Relaxed structures from a DFT study of Ti on Si's site at the C core of the basal 30° Shockley partial in SiC (P63mc)

They can include metastable forms and reference structures, such as a clean host or a free molecule. Learned potentials proposed many of the starting structures, and made any amorphous part.

The defect in the dipole's cell (C448Si447Ti, charge +2), relaxed in r2SCAN:
896
Lattice="19.1785 -20.1684 -0.681 18.2296 20.1684 0.7312 0 0 12.3107" pbc="T T T"
C 20.725 -0.312 0.026
Si 17.148 0.309 0.033
Si 20.822 -2.203 0.142
C 15.402 -0.335 0.086
Si 11.851 0.24 0.06
C 17.268 -17.959 0.183
Si 20.833 -17.333 0.191
C 20.884 -15.443 0.245
C 20.9 -5.354 0.247
Si 19.106 -4.732 0.233
C 19.06 -2.835 0.163
C 24.452 -2.793 0.198
Si 15.494 -2.226 0.198
Si 26.234 -2.171 0.233
C 15.551 -15.436 0.279
Si 19.114 -14.809 0.255
C 19.139 -12.915 0.288
C 24.499 -12.927 0.312
Si 15.587 -12.287 0.323
Si 20.925 -12.291 0.29
C 15.592 -10.407 0.325
C 20.931 -10.399 0.302
Si 17.37 -9.774 0.302
Si 22.713 -9.766 0.323
C 17.363 -7.883 0.287
C 22.706 -7.862 0.319
Si 15.584 -7.266 0.302
Si 20.918 -7.247 0.286
C 15.567 -5.384 0.276
Si 13.786 -4.77 0.322
Si 24.476 -4.704 0.283
C 13.752 -2.886 0.292
C 13.805 -12.906 0.363
C 10.255 -10.395 0.431
C 26.286 -10.405 0.382
Si 12.036 -9.776 0.378
Si 28.069 -9.774 0.447
C 12.032 -7.898 0.361
Si 10.251 -7.29 0.426
Si 26.283 -7.224 0.39
C 10.246 -5.423 0.435
C 26.281 -5.306 0.359
Si 10.242 -2.34 0.378
C 28.066 -7.858 0.472
Si 8.474 -4.792 0.506
Si 29.891 -4.711 0.532
C 8.478 -2.917 0.55
C 31.668 -5.349 0.587
C 29.925 -2.797 0.584
Si 8.646 0.239 0.63
C 3.215 -2.846 0.667
Si 4.994 -2.222 0.656
Si 31.747 -2.2 0.673
C 5.062 -0.328 0.758
C 31.844 -0.299 0.813
Si 3.318 0.312 0.779
Si 35.42 0.321 0.827
Si 30.129 0.375 0.866
C 3.42 2.202 0.871
Si 7.045 2.787 0.939
C 8.841 2.111 0.992
C 30.208 2.245 1.012
Si 33.746 2.848 0.951
C 7.087 4.685 0.994
Si 5.301 5.337 0.962
Si 7.11 7.857 1.038
Si 28.499 2.945 1.146
Si 10.695 5.293 1.117
Si 32.023 5.379 1.064
C 10.689 7.21 1.119
C 12.495 4.678 1.248
C 28.477 4.793 1.166
Si 26.703 5.422 1.25
C 26.707 7.291 1.238
Si 12.471 7.851 1.2
Si 28.485 7.907 1.175
C 12.463 9.754 1.211
Si 24.923 10.4 1.232
C 24.927 12.278 1.229
Si 12.471 12.918 1.241
C 24.998 2.266 1.334
Si 12.521 2.777 1.341
C 23.181 4.755 1.33
Si 16.075 5.347 1.322
Si 21.397 5.377 1.347
C 16.052 7.244 1.279
C 21.383 7.265 1.312
Si 17.825 7.876 1.303
Si 23.15 7.899 1.289
C 17.816 9.765 1.291
C 23.148 9.775 1.269
Si 14.247 10.388 1.257
Si 19.594 10.399 1.293
C 14.25 12.291 1.277
C 19.601 12.292 1.3
Si 17.826 12.914 1.306
Si 23.156 12.908 1.274
C 17.85 14.804 1.336
C 23.171 14.79 1.305
Si 16.08 15.435 1.332
Si 21.408 15.43 1.338
C 14.34 2.184 1.416
C 19.709 2.214 1.434
Si 17.915 2.836 1.427
Si 23.209 2.876 1.385
C 17.866 4.724 1.357
C 16.127 17.333 1.39
Si 17.921 17.962 1.412
Si 19.81 0.32 1.544
Si 25.092 0.393 1.487
C 17.996 19.858 1.49
C 18.068 -0.324 1.577
C 23.382 -0.296 1.554
Si 14.453 0.292 1.598
C 19.927 -17.96 1.715
Si 18.168 -17.328 1.731
C 16.401 -2.851 1.735
C 21.741 -2.821 1.702
Si 18.154 -2.213 1.69
Si 23.509 -2.19 1.704
C 12.667 -0.359 1.7
C 18.213 -15.44 1.788
Si 16.449 -14.803 1.818
Si 21.791 -14.816 1.794
C 21.816 -12.917 1.826
Si 18.253 -12.29 1.832
Si 23.605 -12.297 1.849
C 18.259 -10.404 1.84
Si 20.038 -9.77 1.838
C 14.695 -7.886 1.85
C 20.031 -7.874 1.826
Si 18.248 -7.256 1.819
C 18.229 -5.368 1.784
C 23.584 -5.336 1.822
Si 16.443 -4.744 1.796
Si 21.783 -4.722 1.78
C 27.191 -2.742 1.837
Si 12.832 -2.243 1.816
C 16.47 -12.914 1.852
Si 12.924 -12.275 1.913
C 12.925 -10.403 1.908
C 23.608 -10.398 1.868
Si 14.703 -9.774 1.868
Si 25.392 -9.766 1.912
C 25.387 -7.851 1.919
Si 12.913 -7.272 1.889
Si 23.597 -7.237 1.862
C 12.895 -5.39 1.875
Si 27.185 -4.682 1.909
Si 9.362 -9.775 1.98
C 9.36 -7.903 1.97
Si 7.587 -7.278 2.029
Si 28.965 -7.234 2.028
C 28.972 -5.32 2.042
Si 11.115 -4.769 1.957
C 11.072 -2.848 1.975
C 7.595 -5.405 2.055
Si 5.835 -4.752 2.111
Si 32.58 -4.726 2.149
Si 7.658 -2.263 2.131
Si 29.016 -2.188 2.115
C 5.87 -2.859 2.171
C 32.623 -2.824 2.21
Si 2.345 -2.21 2.216
C 7.807 -0.371 2.22
Si 34.429 -2.205 2.254
C 2.413 -0.315 2.295
C 29.149 -0.274 2.348
C 34.505 -0.307 2.349
Si 0.664 0.318 2.312
Si 6.014 0.286 2.288
Si 32.756 0.334 2.376
C 6.119 2.174 2.446
Si 4.34 2.819 2.428
C 32.842 2.219 2.483
C 4.391 4.713 2.485
Si 9.778 2.725 2.617
Si 31.105 2.874 2.556
C 9.789 4.645 2.621
C 31.123 4.751 2.608
Si 7.999 5.307 2.557
C 8.006 7.221 2.582
Si 9.791 7.846 2.648
C 27.591 2.335 2.71
Si 29.37 5.416 2.692
C 29.372 7.287 2.702
C 9.785 9.755 2.675
Si 11.568 10.389 2.74
Si 27.603 0.54 2.756
C 25.823 4.791 2.81
Si 13.393 5.326 2.789
C 13.374 7.23 2.753
C 18.72 7.255 2.849
C 24.041 7.282 2.826
Si 15.152 7.864 2.806
Si 20.49 7.887 2.848
Si 25.813 7.907 2.783
C 15.142 9.759 2.803
C 20.484 9.77 2.831
C 25.813 9.775 2.763
Si 16.923 10.393 2.827
Si 22.259 10.404 2.813
C 11.567 12.301 2.766
C 16.929 12.291 2.84
C 22.266 12.29 2.815
Si 15.151 12.913 2.826
Si 20.493 12.915 2.841
C 11.605 2.132 2.884
C 22.358 2.23 2.943
Si 15.239 2.822 2.944
Si 25.818 2.935 2.853
C 15.191 4.712 2.861
C 20.527 4.736 2.897
Si 18.741 5.362 2.89
Si 24.043 5.404 2.854
C 15.174 14.808 2.855
C 20.514 14.801 2.871
Si 18.748 15.434 2.885
C 18.79 17.329 2.941
C 17.041 2.204 2.975
Si 20.571 2.85 2.96
C 15.414 -0.339 3.126
C 20.712 -0.314 3.099
C 26.038 -0.269 3.083
Si 17.155 0.308 3.089
Si 22.448 0.338 3.066
C 19.058 -2.837 3.242
Si 20.817 -2.203 3.22
C 17.266 -17.958 3.259
Si 20.835 -17.333 3.266
C 20.885 -15.443 3.322
Si 19.114 -14.809 3.332
C 15.566 -5.381 3.35
C 20.899 -5.355 3.325
Si 19.105 -4.733 3.311
C 13.75 -2.874 3.338
C 24.444 -2.796 3.279
Si 15.497 -2.227 3.26
Si 26.225 -2.168 3.318
Si 11.794 0.251 3.289
C 15.55 -15.435 3.355
C 13.804 -12.905 3.44
C 19.139 -12.915 3.366
C 24.497 -12.924 3.389
Si 15.587 -12.287 3.399
Si 20.925 -12.291 3.367
C 15.592 -10.406 3.4
C 20.931 -10.4 3.38
Si 17.37 -9.774 3.379
Si 22.713 -9.767 3.401
C 12.032 -7.898 3.438
C 17.363 -7.882 3.362
C 22.706 -7.864 3.396
Si 15.583 -7.265 3.378
Si 20.918 -7.249 3.364
C 26.279 -5.307 3.44
Si 13.785 -4.764 3.39
Si 24.473 -4.705 3.363
C 10.255 -10.393 3.509
C 26.286 -10.404 3.46
Si 12.036 -9.776 3.454
Si 28.069 -9.773 3.524
C 28.066 -7.857 3.549
Si 10.252 -7.289 3.493
Si 26.283 -7.224 3.469
C 10.247 -5.421 3.504
Si 8.475 -4.793 3.594
Si 29.889 -4.704 3.613
Si 10.23 -2.321 3.613
C 31.666 -5.346 3.665
C 8.474 -2.92 3.658
C 3.216 -2.845 3.738
C 29.919 -2.788 3.666
Si 4.997 -2.222 3.726
Si 31.74 -2.195 3.752
C 5.076 -0.328 3.802
Si 3.325 0.311 3.836
C 31.827 -0.293 3.893
Si 8.591 0.261 3.853
Si 35.418 0.322 3.902
C 3.423 2.201 3.946
Si 30.1 0.379 3.988
Si 7.033 2.802 4.022
Si 33.744 2.849 4.027
Si 5.298 5.341 4.04
C 8.81 2.138 4.085
C 30.195 2.251 4.093
C 7.08 4.695 4.073
Si 32.022 5.38 4.142
Si 7.109 7.857 4.115
C 10.219 -0.507 4.161
Si 28.478 2.95 4.248
C 28.478 4.803 4.242
Si 10.699 5.297 4.191
C 10.69 7.213 4.196
C 12.504 4.69 4.319
Si 26.703 5.425 4.329
C 26.706 7.295 4.315
Si 12.472 7.853 4.276
Si 28.484 7.909 4.252
C 12.463 9.755 4.287
C 23.148 9.776 4.347
Si 14.247 10.389 4.335
Si 24.923 10.401 4.31
C 24.927 12.28 4.306
Si 12.47 12.92 4.319
Si 23.156 12.909 4.35
C 24.987 2.259 4.412
Si 12.539 2.797 4.411
C 17.865 4.724 4.436
C 23.178 4.755 4.408
Si 16.075 5.349 4.4
Si 21.397 5.377 4.425
C 16.051 7.245 4.356
C 21.382 7.265 4.39
Si 17.825 7.876 4.38
Si 23.149 7.901 4.367
C 17.816 9.765 4.369
Si 19.594 10.4 4.371
C 14.25 12.293 4.354
C 19.601 12.292 4.379
Si 17.826 12.914 4.384
C 17.849 14.804 4.414
C 23.172 14.791 4.379
Si 16.08 15.436 4.409
Si 21.408 15.431 4.414
C 14.361 2.19 4.487
C 19.708 2.214 4.513
Si 17.914 2.835 4.506
Si 23.208 2.873 4.464
C 16.126 17.333 4.466
Si 17.921 17.962 4.489
C 23.349 -0.296 4.616
Si 19.803 0.319 4.621
Si 25.068 0.373 4.567
C 17.994 19.858 4.567
C 12.856 -0.37 4.728
C 18.056 -0.323 4.654
Si 14.546 0.295 4.653
C 19.93 -17.961 4.792
Si 18.169 -17.329 4.808
C 16.392 -2.847 4.811
C 21.733 -2.825 4.779
Si 18.148 -2.212 4.767
Si 23.496 -2.186 4.78
C 18.213 -15.441 4.865
Si 16.449 -14.803 4.895
Si 21.788 -14.812 4.872
C 16.469 -12.913 4.93
C 21.815 -12.915 4.904
Si 18.252 -12.29 4.91
Si 23.604 -12.296 4.927
C 18.259 -10.403 4.917
C 23.608 -10.398 4.946
Si 14.708 -9.778 4.945
Si 20.038 -9.77 4.916
C 14.706 -7.897 4.927
C 20.03 -7.874 4.904
Si 18.246 -7.256 4.896
Si 23.596 -7.238 4.939
C 12.928 -5.424 4.949
C 18.226 -5.367 4.861
C 23.581 -5.339 4.9
Si 16.439 -4.742 4.874
Si 21.78 -4.723 4.858
C 27.191 -2.74 4.912
Si 12.88 -2.263 4.885
Si 12.925 -12.271 4.99
C 12.927 -10.399 4.986
Si 25.392 -9.765 4.99
C 9.364 -7.892 5.048
C 25.387 -7.851 4.998
Si 12.93 -7.289 4.964
Si 11.155 -4.838 5.029
Si 27.186 -4.676 4.988
C 11.172 -3.008 5.037
Si 9.364 -9.769 5.058
Si 7.586 -7.277 5.108
Si 28.965 -7.232 5.105
C 7.589 -5.407 5.134
C 28.972 -5.32 5.12
Si 5.827 -4.756 5.189
Si 32.581 -4.726 5.225
C 5.843 -2.87 5.249
Si 7.602 -2.252 5.21
Si 29.015 -2.16 5.207
C 32.627 -2.824 5.283
Si 2.353 -2.21 5.293
Si 34.431 -2.204 5.329
C 7.615 -0.358 5.31
C 2.433 -0.314 5.37
C 34.512 -0.307 5.421
Si 0.673 0.317 5.387
Si 5.928 0.303 5.375
Si 32.766 0.335 5.449
C 29.141 -0.258 5.473
C 6.098 2.189 5.525
Si 4.331 2.831 5.508
C 32.842 2.221 5.557
Si 31.103 2.875 5.633
C 4.385 4.72 5.562
Si 8.001 5.31 5.633
Si 9.8 2.741 5.68
C 9.796 4.655 5.697
C 31.124 4.754 5.684
C 8.006 7.223 5.66
Si 9.791 7.848 5.725
C 27.584 2.375 5.782
Si 29.373 5.427 5.765
C 13.375 7.236 5.829
C 29.375 7.295 5.778
C 9.786 9.756 5.752
C 25.815 9.779 5.841
Si 11.568 10.39 5.817
C 11.568 12.301 5.843
C 10.252 -0.51 5.907
C 11.642 2.157 5.937
Si 25.828 2.939 5.917
C 15.191 4.715 5.941
C 25.818 4.799 5.886
Si 13.395 5.335 5.866
Si 24.044 5.407 5.931
C 18.72 7.255 5.927
C 24.04 7.285 5.904
Si 15.153 7.867 5.883
Si 20.49 7.887 5.926
Si 25.813 7.91 5.86
C 15.143 9.761 5.88
C 20.484 9.771 5.909
Si 16.924 10.394 5.905
Si 22.259 10.405 5.891
C 16.929 12.291 5.918
C 22.266 12.291 5.893
Si 15.152 12.913 5.903
Si 20.494 12.916 5.918
C 15.175 14.808 5.932
C 20.515 14.802 5.948
C 22.359 2.229 6.024
Si 15.237 2.825 6.023
Si 20.572 2.849 6.039
C 20.527 4.735 5.976
Si 18.742 5.362 5.968
Si 18.749 15.435 5.962
C 18.794 17.331 6.018
C 25.945 -0.287 6.088
Si 22.447 0.336 6.141
Si 27.58 0.558 6.138
C 17.041 2.206 6.057
C 15.423 -0.332 6.226
C 20.709 -0.315 6.181
Si 11.89 0.266 6.178
Si 17.161 0.311 6.183
C 17.267 -17.958 6.335
Si 20.834 -17.334 6.346
C 19.055 -2.837 6.319
Si 15.5 -2.222 6.348
Si 20.815 -2.204 6.298
C 15.55 -15.435 6.433
C 20.884 -15.444 6.4
Si 19.113 -14.809 6.41
C 19.139 -12.915 6.443
Si 20.925 -12.292 6.445
C 17.363 -7.882 6.442
Si 20.917 -7.248 6.442
C 15.567 -5.381 6.43
C 20.898 -5.356 6.403
Si 19.104 -4.733 6.389
Si 24.47 -4.706 6.44
C 13.755 -2.876 6.429
C 24.431 -2.804 6.353
Si 26.203 -2.152 6.372
C 13.804 -12.904 6.518
C 24.498 -12.926 6.467
Si 15.586 -12.286 6.478
C 15.592 -10.405 6.481
C 20.931 -10.4 6.458
C 26.286 -10.402 6.537
Si 12.036 -9.773 6.534
Si 17.37 -9.773 6.458
Si 22.712 -9.767 6.479
C 12.032 -7.894 6.516
C 22.705 -7.863 6.475
Si 15.584 -7.264 6.457
Si 26.283 -7.221 6.547
C 26.279 -5.303 6.517
Si 13.787 -4.762 6.469
Si 10.253 -2.311 6.505
C 10.256 -10.392 6.586
Si 28.069 -9.772 6.602
C 28.066 -7.856 6.626
Si 10.253 -7.283 6.58
C 10.25 -5.41 6.589
C 31.67 -5.349 6.742
Si 8.479 -4.784 6.66
Si 29.895 -4.705 6.687
C 8.489 -2.905 6.702
C 29.934 -2.798 6.738
C 3.217 -2.845 6.822
Si 4.998 -2.222 6.811
Si 31.753 -2.195 6.827
Si 8.671 0.252 6.757
C 5.074 -0.328 6.911
Si 3.324 0.312 6.933
C 31.873 -0.297 6.967
Si 35.419 0.321 6.978
Si 30.148 0.353 7.037
C 3.422 2.201 7.026
C 8.845 2.123 7.141
Si 7.046 2.79 7.091
Si 33.744 2.848 7.103
C 7.085 4.688 7.148
Si 5.3 5.338 7.116
C 30.201 2.246 7.167
Si 32.022 5.381 7.219
Si 7.108 7.86 7.192
Si 28.485 2.982 7.296
C 28.488 4.829 7.319
Si 10.695 5.305 7.27
C 10.688 7.218 7.274
Si 28.486 7.909 7.33
C 12.501 4.705 7.393
Si 26.708 5.429 7.401
C 16.051 7.246 7.435
C 26.707 7.298 7.392
Si 12.472 7.854 7.354
Si 23.149 7.9 7.444
C 12.463 9.756 7.366
C 17.817 9.765 7.446
C 23.148 9.776 7.425
Si 14.248 10.389 7.413
Si 19.594 10.4 7.449
Si 24.924 10.401 7.388
C 14.251 12.292 7.432
C 24.927 12.279 7.384
Si 12.472 12.919 7.396
Si 23.156 12.909 7.429
C 25 2.253 7.488
Si 12.523 2.812 7.481
Si 23.218 2.87 7.541
C 17.865 4.725 7.514
C 23.181 4.753 7.486
Si 16.074 5.349 7.479
Si 21.399 5.376 7.503
C 21.383 7.264 7.468
Si 17.825 7.876 7.459
C 19.601 12.292 7.456
Si 17.826 12.914 7.462
C 17.849 14.805 7.491
C 23.172 14.791 7.461
Si 16.08 15.436 7.486
Si 21.408 15.431 7.493
C 16.126 17.334 7.542
Si 25.069 0.36 7.626
C 14.343 2.195 7.566
C 19.709 2.214 7.593
Si 17.916 2.837 7.585
Si 17.921 17.962 7.565
C 17.996 19.858 7.642
C 18.068 -0.323 7.738
C 23.351 -0.3 7.709
Si 14.476 0.299 7.728
Si 19.81 0.32 7.705
Si 18.152 -2.213 7.847
C 12.738 -0.372 7.751
C 19.927 -17.961 7.869
Si 18.168 -17.329 7.886
C 18.212 -15.441 7.943
Si 21.791 -14.816 7.949
C 18.228 -5.367 7.94
Si 21.78 -4.723 7.936
C 16.399 -2.849 7.891
C 21.733 -2.825 7.859
Si 23.498 -2.189 7.858
Si 16.448 -14.804 7.973
C 16.469 -12.915 8.007
C 21.816 -12.917 7.982
Si 18.252 -12.291 7.988
Si 23.604 -12.296 8.004
C 18.259 -10.404 7.995
C 23.608 -10.397 8.024
Si 14.703 -9.771 8.023
Si 20.038 -9.77 7.994
C 14.694 -7.882 8.005
C 20.031 -7.873 7.983
Si 12.912 -7.266 8.043
Si 18.248 -7.255 7.974
Si 23.596 -7.237 8.018
C 12.894 -5.379 8.027
C 23.582 -5.337 7.98
Si 16.442 -4.742 7.952
C 27.206 -2.721 7.98
Si 12.844 -2.232 7.958
Si 12.925 -12.272 8.069
C 12.927 -10.399 8.063
Si 9.363 -9.773 8.135
Si 25.392 -9.765 8.068
C 9.361 -7.901 8.123
C 25.387 -7.85 8.075
Si 11.114 -4.752 8.113
Si 27.19 -4.666 8.06
C 11.07 -2.809 8.129
Si 7.587 -7.277 8.183
Si 28.965 -7.232 8.182
C 7.596 -5.404 8.206
C 28.974 -5.319 8.196
Si 5.837 -4.75 8.265
Si 32.583 -4.728 8.303
C 5.876 -2.856 8.325
Si 7.668 -2.261 8.284
Si 29.051 -2.17 8.278
C 32.629 -2.826 8.364
Si 2.346 -2.209 8.37
Si 34.434 -2.204 8.409
C 7.84 -0.368 8.37
C 2.414 -0.315 8.448
Si 6.029 0.287 8.441
C 34.521 -0.308 8.505
Si 0.664 0.318 8.466
Si 32.775 0.331 8.531
Si 27.646 0.553 8.516
C 29.279 -0.294 8.574
C 6.123 2.175 8.599
C 32.847 2.219 8.636
Si 4.342 2.819 8.583
C 4.391 4.713 8.64
Si 31.107 2.871 8.702
Si 7.991 5.32 8.711
C 8.002 7.229 8.737
Si 9.767 2.757 8.763
C 9.775 4.669 8.774
C 31.125 4.752 8.763
Si 29.375 5.426 8.846
Si 9.789 7.85 8.804
C 9.785 9.757 8.831
C 27.624 2.371 8.862
Si 13.393 5.333 8.944
C 13.374 7.234 8.91
C 29.375 7.295 8.862
Si 25.814 7.908 8.937
C 25.814 9.776 8.919
Si 11.568 10.39 8.895
C 11.568 12.301 8.921
C 11.59 2.241 9.001
Si 25.853 2.931 8.987
C 15.189 4.712 9.019
C 25.828 4.793 8.96
Si 18.742 5.361 9.046
Si 24.05 5.403 9.006
C 18.72 7.254 9.005
C 24.042 7.282 8.981
Si 15.153 7.866 8.962
Si 20.49 7.886 9.003
C 15.143 9.76 8.958
C 20.484 9.77 8.987
Si 16.924 10.394 8.982
Si 22.259 10.404 8.968
C 16.93 12.291 8.995
C 22.266 12.29 8.97
Si 15.152 12.913 8.981
Si 20.493 12.915 8.996
C 15.176 14.808 9.01
C 20.514 14.801 9.026
Si 18.747 15.435 9.04
C 17.039 2.204 9.132
C 22.362 2.229 9.101
Si 15.236 2.821 9.098
Si 20.573 2.849 9.117
C 20.528 4.735 9.054
C 18.79 17.33 9.095
C 26.077 -0.246 9.197
Si 17.151 0.308 9.249
Si 22.455 0.338 9.225
C 15.407 -0.337 9.284
C 20.716 -0.313 9.268
C 17.268 -17.959 9.415
Si 20.835 -17.334 9.421
C 19.057 -2.835 9.401
C 24.453 -2.789 9.427
Si 15.493 -2.226 9.417
Si 20.818 -2.204 9.379
Si 26.236 -2.136 9.449
Ti 11.736 0.249 9.427
C 15.551 -15.436 9.511
C 20.885 -15.444 9.478
Si 19.114 -14.81 9.487
C 19.139 -12.915 9.521
C 24.496 -12.923 9.545
Si 20.925 -12.291 9.522
C 20.931 -10.4 9.535
Si 17.37 -9.774 9.535
C 17.363 -7.882 9.518
Si 15.583 -7.264 9.534
Si 20.917 -7.248 9.52
C 15.566 -5.38 9.505
C 20.898 -5.355 9.482
Si 13.785 -4.762 9.544
Si 19.105 -4.732 9.468
Si 24.478 -4.699 9.514
C 13.746 -2.874 9.494
C 13.805 -12.905 9.596
Si 15.587 -12.287 9.554
C 15.592 -10.406 9.555
C 26.286 -10.403 9.616
Si 12.036 -9.774 9.609
Si 22.713 -9.767 9.557
C 12.032 -7.896 9.593
C 22.706 -7.863 9.553
Si 10.252 -7.287 9.647
Si 26.284 -7.221 9.623
C 26.283 -5.302 9.591
C 10.256 -10.393 9.665
Si 28.069 -9.773 9.68
C 28.066 -7.856 9.704
C 10.247 -5.417 9.657
Si 8.472 -4.797 9.748
C 31.672 -5.352 9.82
Si 29.896 -4.714 9.766
C 8.466 -2.928 9.813
C 29.938 -2.811 9.823
Si 10.219 -2.328 9.801
C 3.217 -2.845 9.893
Si 4.999 -2.222 9.88
Si 31.756 -2.197 9.909
C 5.08 -0.327 9.953
Si 3.326 0.311 9.989
Si 8.586 0.264 10.029
C 31.877 -0.299 10.06
Si 35.422 0.32 10.06
Si 30.153 0.359 10.094
C 3.424 2.201 10.101
C 8.809 2.145 10.237
C 30.219 2.24 10.248
Si 7.03 2.805 10.178
Si 33.746 2.848 10.181
C 7.077 4.698 10.228
Si 5.296 5.343 10.196
Si 10.693 5.301 10.346
Si 32.023 5.379 10.296
Si 7.107 7.86 10.272
Si 28.507 2.949 10.36
C 28.487 4.803 10.402
C 10.688 7.215 10.352
Si 12.471 7.852 10.433
Si 28.486 7.908 10.41
C 12.463 9.754 10.444
C 10.162 -0.557 10.474
C 12.501 4.698 10.479
Si 26.71 5.421 10.478
C 16.051 7.244 10.513
C 21.383 7.265 10.545
C 26.708 7.292 10.47
Si 17.825 7.876 10.536
Si 23.151 7.899 10.521
C 17.816 9.765 10.524
C 23.148 9.775 10.503
Si 14.248 10.388 10.49
Si 19.594 10.399 10.526
Si 24.924 10.401 10.465
C 14.252 12.29 10.51
C 19.601 12.292 10.534
C 24.927 12.279 10.46
Si 12.473 12.917 10.474
Si 17.826 12.914 10.54
Si 23.157 12.91 10.505
C 23.172 14.792 10.533
C 14.349 2.183 10.64
C 25.005 2.269 10.561
Si 12.532 2.807 10.566
Si 23.217 2.875 10.615
C 17.864 4.723 10.592
C 23.183 4.755 10.562
Si 16.072 5.347 10.557
Si 21.399 5.377 10.58
C 17.85 14.804 10.569
Si 16.081 15.435 10.565
Si 21.408 15.431 10.569
C 16.127 17.333 10.623
Si 17.922 17.962 10.645
Si 25.116 0.395 10.678
C 19.707 2.214 10.67
Si 17.912 2.834 10.662
C 17.997 19.857 10.724
C 18.051 -0.323 10.817
C 23.397 -0.293 10.786
Si 14.527 0.285 10.814
Si 19.802 0.32 10.783
C 19.93 -17.962 10.948
C 21.745 -2.82 10.935
Si 18.146 -2.212 10.925
Si 23.515 -2.187 10.932
Si 18.169 -17.33 10.964
C 18.214 -15.441 11.021
Si 21.787 -14.812 11.028
C 18.225 -5.366 11.018
Si 16.437 -4.742 11.03
Si 21.785 -4.721 11.012
C 16.388 -2.846 10.97
C 12.86 -0.428 10.968
Si 16.449 -14.804 11.051
C 16.469 -12.914 11.085
C 21.814 -12.915 11.06
Si 12.924 -12.274 11.147
Si 18.252 -12.29 11.065
Si 23.604 -12.296 11.083
C 12.926 -10.401 11.141
C 18.259 -10.404 11.073
C 23.608 -10.397 11.102
Si 14.707 -9.779 11.101
Si 20.038 -9.77 11.072
Si 25.392 -9.765 11.145
C 14.706 -7.898 11.082
C 20.03 -7.873 11.06
Si 12.93 -7.29 11.12
Si 18.246 -7.255 11.052
Si 23.597 -7.236 11.094
C 12.929 -5.425 11.107
C 23.586 -5.334 11.054
Si 27.188 -4.676 11.137
C 27.199 -2.734 11.063
Si 12.878 -2.293 11.058
Si 9.364 -9.77 11.212
C 9.364 -7.894 11.202
C 25.388 -7.849 11.152
Si 11.153 -4.849 11.19
C 11.167 -3.024 11.21
Si 7.586 -7.28 11.263
Si 28.965 -7.235 11.261
C 7.587 -5.411 11.289
C 28.973 -5.323 11.275
Si 5.826 -4.757 11.344
Si 29.027 -2.187 11.342
Si 32.582 -4.729 11.381
C 5.839 -2.871 11.405
C 32.63 -2.829 11.445
Si 7.598 -2.252 11.367
Si 2.353 -2.21 11.448
Si 34.434 -2.205 11.488
C 7.598 -0.356 11.479
C 2.433 -0.314 11.524
Si 0.673 0.316 11.544
Si 5.917 0.305 11.535
C 29.18 -0.279 11.583
C 34.519 -0.309 11.587
Si 32.776 0.331 11.608
C 6.095 2.191 11.681
C 32.85 2.218 11.717
Si 4.329 2.832 11.663
C 4.384 4.721 11.719
Si 9.791 2.736 11.84
Si 31.114 2.873 11.779
C 31.126 4.75 11.842
Si 7.999 5.309 11.789
C 8.006 7.222 11.815
Si 27.621 0.539 11.9
C 27.602 2.335 11.93
C 9.794 4.651 11.854
Si 29.374 5.418 11.922
C 29.374 7.288 11.939
Si 9.791 7.847 11.882
C 9.785 9.755 11.908
C 25.827 4.791 12.04
Si 13.391 5.327 12.03
C 13.373 7.23 11.99
Si 15.152 7.864 12.04
Si 25.815 7.907 12.014
C 15.142 9.758 12.036
C 25.815 9.777 11.996
Si 11.568 10.388 11.973
Si 22.26 10.404 12.046
C 11.568 12.3 11.999
C 22.267 12.291 12.048
C 10.213 -0.539 12.136
C 11.63 2.138 12.09
Si 25.828 2.936 12.073
C 15.187 4.709 12.098
C 20.529 4.735 12.13
Si 18.742 5.361 12.123
Si 24.047 5.404 12.085
C 18.721 7.254 12.082
C 24.043 7.282 12.059
Si 20.49 7.887 12.081
C 20.485 9.77 12.064
Si 16.923 10.393 12.06
C 16.93 12.29 12.073
Si 15.152 12.912 12.059
Si 20.494 12.915 12.073
C 15.176 14.807 12.088
C 20.516 14.802 12.104
Si 18.749 15.435 12.118
C 17.035 2.203 12.212
C 22.365 2.23 12.175
Si 15.23 2.817 12.18
Si 20.574 2.849 12.192
C 18.794 17.33 12.174
C 26.068 -0.264 12.321
Si 22.467 0.34 12.297
